Relaxed crystal structures

IrSn4 (Ccce), relaxed in r2SCAN:
{"group": "Ccce", "origin": 2, "cell": {"a": 6.328, "b": 11.552, "c": 6.341}, "sites": [["Ir", "4a", 0, 0.25, 0.25], ["Sn", "16i", 0.1761, 0.1228, 0.5748]]}

MgRhSn (F-43m), relaxed in r2SCAN:
{"group": "F-43m", "cell": {"a": 6.218}, "sites": [["Mg", "4b", 0.5, 0.5, 0.5], ["Rh", "4c", 0.25, 0.25, 0.25], ["Sn", "4a", 0, 0, 0]]}

Mg3Au2Sn3 (Imm2), relaxed in r2SCAN:
{"group": "Imm2", "cell": {"a": 4.518, "b": 13.054, "c": 6.384}, "sites": [["Sn", "2a", 0, 0, 0], ["Sn", "4d", 0, 0.3419, -0.0286], ["Mg", "2a", 0, 0, 0.4607], ["Mg", "4d", 0, 0.3434, 0.4827], ["Au", "4d", 0, 0.1672, 0.7269]]}

Mg3Cu2Sn3 (Imm2), relaxed in r2SCAN:
{"group": "Imm2", "cell": {"a": 4.356, "b": 12.931, "c": 6.128}, "sites": [["Sn", "2a", 0, 0, 0], ["Sn", "4d", 0, 0.3299, 0.0237], ["Mg", "2a", 0, 0, 0.482], ["Mg", "4d", 0, 0.3449, 0.5328], ["Cu", "4d", 0, 0.1666, 0.7623]]}

Mg3Cu2Sn3 (Amm2), relaxed in r2SCAN:
{"group": "Amm2", "cell": {"a": 4.389, "b": 4.385, "c": 17.193}, "sites": [["Sn", "2a", 0, 0, 0], ["Mg", "2b", 0.5, 0, 0.4975], ["Cu", "2a", 0, 0, 0.5891], ["Cu", "2b", 0.5, 0, 0.91], ["Sn", "2b", 0.5, 0, 0.6743], ["Sn", "2b", 0.5, 0, 0.3143], ["Mg", "2a", 0, 0, 0.1811], ["Mg", "2a", 0, 0, 0.8223]]}

Mg3Cu2Sn3 (Cmmm), relaxed in r2SCAN:
{"group": "Cmmm", "cell": {"a": 4.46, "b": 16.638, "c": 4.482}, "sites": [["Sn", "2a", 0, 0, 0], ["Mg", "2c", 0.5, 0, 0.5], ["Cu", "4i", 0, 0.408, 0], ["Sn", "4j", 0, 0.3154, 0.5], ["Mg", "4i", 0, 0.179, 0]]}

MgCuSn (P42/mmc), relaxed in r2SCAN:
{"group": "P4_2/mmc", "cell": {"a": 4.404, "c": 6.127}, "sites": [["Sn", "2c", 0, 0.5, 0], ["Mg", "2d", 0, 0.5, 0.5], ["Cu", "2e", 0, 0, 0.25]]}

Mg3Ag2Sn3 (Imm2), relaxed in r2SCAN:
{"group": "Imm2", "cell": {"a": 4.537, "b": 13.028, "c": 6.435}, "sites": [["Sn", "2a", 0, 0, 0], ["Sn", "4d", 0, 0.3423, -0.0208], ["Mg", "2a", 0, 0, 0.4533], ["Mg", "4d", 0, 0.3497, 0.4967], ["Ag", "4d", 0, 0.1677, 0.7312]]}

Mg3NiZnSn3 (Cm), relaxed in r2SCAN:
{"group": "Cm", "cell": {"a": 14.302, "b": 4.378, "c": 6.201, "beta": 115.46}, "sites": [["Sn", "2a", 0, 0, 0], ["Sn", "2a", 0.3207, 0, 0.3325], ["Sn", "2a", 0.6646, 0, 0.716], ["Mg", "2a", 0.0018, 0, 0.4803], ["Mg", "2a", 0.3419, 0, 0.8844], ["Mg", "2a", 0.6471, 0, 0.1821], ["Ni", "2a", 0.1623, 0, 0.9263], ["Zn", "2a", 0.8284, 0, 0.5923]]}

Mg3Cu2Sn3 (P3m1), relaxed in r2SCAN:
{"group": "P3m1", "cell": {"a": 4.35, "c": 10.507}, "sites": [["Sn", "1a", 0, 0, 0], ["Sn", "1c", "2/3", "1/3", 0.336], ["Sn", "1b", "1/3", "2/3", 0.6671], ["Mg", "1a", 0, 0, 0.5018], ["Mg", "1c", "2/3", "1/3", 0.8494], ["Mg", "1b", "1/3", "2/3", 0.1561], ["Cu", "1a", 0, 0, 0.2474], ["Cu", "1c", "2/3", "1/3", 0.5948]]}
